Relaxed surfaces of PdTeSe (P3m1)

Miller indices refer to the conventional cell with roughly a = 3.9 Å, c = 5.0 Å. A slab's termination, or an adsorbate's site, needn't be the most stable one. Unless it was free, the lattice is the bulk crystal's, which may come from another functional.

A (0001) slab (2 Pd, 2 Se and 2 Te atoms), relaxed in RPBE with the first 2 atoms held:
6
Lattice="3.9099 0 0 -1.955 3.3861 0 0 0 21.998" pbc="T T F"
Te 0 2.257 9.868
Se 1.955 1.129 12.13
Se 1.955 1.129 7.164
Pd 0 0 8.443
Pd 0 0 13.44
Te 0 2.257 14.919

A (0001) slab (2 Pd, 2 Se and 2 Te atoms), relaxed in RPBE with the first 3 atoms held:
6
Lattice="3.9099 0 0 -1.955 3.3861 0 0 0 21.998" pbc="T T F"
Se 1.955 1.129 5.914
Pd 0 0 7.193
Te 0 2.257 8.618
Se 1.955 1.129 11.176
Pd 0 0 12.457
Te 0 2.257 13.932

A (0001) slab with O added as an adsorbate (1 O, 6 Pd, 6 Se and 6 Te atoms), relaxed in RPBE with the first 9 atoms held:
19
Lattice="0 6.7722 0 -5.8649 3.3861 0 0 0 21.998" pbc="T T F"
Se -1.955 1.129 5.914
Se -3.91 4.515 5.914
Se 0 4.515 5.914
Pd 0 0 7.193
Pd -1.955 3.386 7.193
Pd -3.91 6.772 7.193
Te -3.91 2.257 8.618
Te 0 2.257 8.618
Te -1.955 5.644 8.618
Se -1.776 1.025 10.894
Se -3.792 4.532 11.265
Se -5.821 7.79 11.265
Pd -5.825 3.363 12.382
Pd -1.926 3.277 12.454
Pd -3.801 6.802 12.454
Te -3.908 2.256 13.878
Te -0.199 2.058 14.029
Te -1.882 5.916 14.029
O -1.502 0.867 15.143

A (0001) slab with O added as an adsorbate (1 O, 6 Pd, 6 Se and 6 Te atoms), relaxed in RPBE with the first 9 atoms held:
19
Lattice="0 6.7722 0 -5.8649 3.3861 0 0 0 21.998" pbc="T T F"
Se -1.955 1.129 5.914
Se -3.91 4.515 5.914
Se 0 4.515 5.914
Pd 0 0 7.193
Pd -1.955 3.386 7.193
Pd -3.91 6.772 7.193
Te -3.91 2.257 8.618
Te 0 2.257 8.618
Te -1.955 5.644 8.618
Se -2.4 1.386 11.007
Se -4.228 4.671 11.289
Se -0.295 4.712 11.289
Pd -0.357 0.206 12.43
Pd -2.27 3.532 12.492
Pd -4.194 6.971 12.492
Te -0.326 2.382 13.919
Te -2.225 5.864 13.919
Te -3.846 2.22 14.219
O -2.396 1.383 15.215

A (0001) slab with O added as an adsorbate (1 O, 6 Pd, 6 Se and 6 Te atoms), relaxed in RPBE with the first 9 atoms held:
19
Lattice="0 6.7722 0 -5.8649 3.3861 0 0 0 21.998" pbc="T T F"
Te -3.91 2.257 5.829
Te 0 2.257 5.829
Te -1.955 5.644 5.829
Pd 0 0 7.308
Pd -1.955 3.386 7.308
Pd -3.91 6.772 7.308
Se -1.955 1.129 8.618
Se -3.91 4.515 8.618
Se 0 4.515 8.618
Te -3.91 2.325 11.123
Te -5.806 5.61 11.123
Te -2.014 5.61 11.123
Pd -1.908 3.359 12.575
Pd -0.047 6.745 12.575
Pd -3.91 6.826 12.575
Se -3.91 4.515 13.844
Se -1.955 1.129 13.859
Se 0 4.515 13.859
O -3.91 4.515 15.508

A (0001) slab with OH added as an adsorbate (1 H, 1 O, 6 Pd, 6 Se and 6 Te atoms), relaxed in RPBE with the first 9 atoms held:
20
Lattice="0 6.7722 0 -5.8649 3.3861 0 0 0 21.998" pbc="T T F"
Se -1.955 1.129 5.914
Se -3.91 4.515 5.914
Se 0 4.515 5.914
Pd 0 0 7.193
Pd -1.955 3.386 7.193
Pd -3.91 6.772 7.193
Te -3.91 2.257 8.618
Te 0 2.257 8.618
Te -1.955 5.644 8.618
Se -1.958 7.593 11.088
Se -3.884 4.371 11.26
Se -0.011 4.358 11.28
Pd -1.959 3.196 12.438
Pd -3.886 6.644 12.523
Pd -0.019 6.644 12.498
Te -0.008 2.161 13.927
Te -3.915 8.951 13.929
Te -1.942 5.607 14.081
O -2.06 7.072 15.612
H -1.386 6.839 16.278

A (0001) slab with OH added as an adsorbate (1 H, 1 O, 6 Pd, 6 Se and 6 Te atoms), relaxed in RPBE with the first 9 atoms held:
20
Lattice="0 6.7722 0 -5.8649 3.3861 0 0 0 21.998" pbc="T T F"
Se -1.955 1.129 5.914
Se -3.91 4.515 5.914
Se 0 4.515 5.914
Pd 0 0 7.193
Pd -1.955 3.386 7.193
Pd -3.91 6.772 7.193
Te -3.91 2.257 8.618
Te 0 2.257 8.618
Te -1.955 5.644 8.618
Se -1.861 1.075 11.045
Se -3.837 4.511 11.261
Se -5.826 7.84 11.261
Pd -5.828 3.365 12.439
Pd -1.923 3.336 12.481
Pd -3.85 6.77 12.481
Te -3.909 2.257 13.923
Te -5.863 5.58 13.959
Te -1.899 5.674 13.959
O -1.624 0.938 15.323
H -1.21 0.698 16.173

A (0001) slab with OH added as an adsorbate (1 H, 1 O, 6 Pd, 6 Se and 6 Te atoms), relaxed in RPBE with the first 9 atoms held:
20
Lattice="0 6.7722 0 -5.8649 3.3861 0 0 0 21.998" pbc="T T F"
Se -1.955 1.129 5.914
Se -3.91 4.515 5.914
Se 0 4.515 5.914
Pd 0 0 7.193
Pd -1.955 3.386 7.193
Pd -3.91 6.772 7.193
Te -3.91 2.257 8.618
Te 0 2.257 8.618
Te -1.955 5.644 8.618
Se -1.955 7.631 11.081
Se -3.892 4.438 11.22
Se -0.018 4.438 11.22
Pd -1.955 3.251 12.35
Pd -3.889 6.704 12.494
Pd -0.021 6.704 12.494
Te -3.877 2.241 13.891
Te -0.033 2.241 13.891
Te -1.955 5.664 14.08
H -1.955 7.639 15.756
O -1.955 6.669 15.88
